Relaxed crystal structures

Cs3CdTe3 (C2/m), relaxed in r2SCAN+rVV10:
{"group": "C2/m", "cell": {"a": 14.009, "b": 5.016, "c": 18.121, "beta": 105.38}, "sites": [["Cs", "4i", 0.0229, 0, 0.2301], ["Cs", "4i", 0.1861, 0, 0.0894], ["Cs", "4i", 0.4062, 0, 0.3945], ["Cd", "4i", 0.2872, 0, 0.5922], ["Te", "4i", 0.1279, 0, 0.4484], ["Te", "4i", 0.2541, 0, 0.7359], ["Te", "4i", 0.4544, 0, 0.0593]]}

Cs3CdTe3 (P-1), relaxed in r2SCAN+rVV10:
{"group": "P-1", "cell": {"a": 7.304, "b": 7.944, "c": 10.481, "alpha": 91.51, "beta": 91.88, "gamma": 88.96}, "sites": [["Cs", "2i", 0.0073, 0.6767, 0.217], ["Cs", "2i", 0.5005, 0.3692, 0.1681], ["Cs", "2i", 0.266, 0.0995, 0.4581], ["Cd", "2i", 0.251, 0.001, 0.0003], ["Te", "2i", 0.0021, 0.2075, 0.144], ["Te", "2i", 0.5123, 0.8533, 0.1781], ["Te", "2i", 0.3206, 0.5634, 0.5059]]}
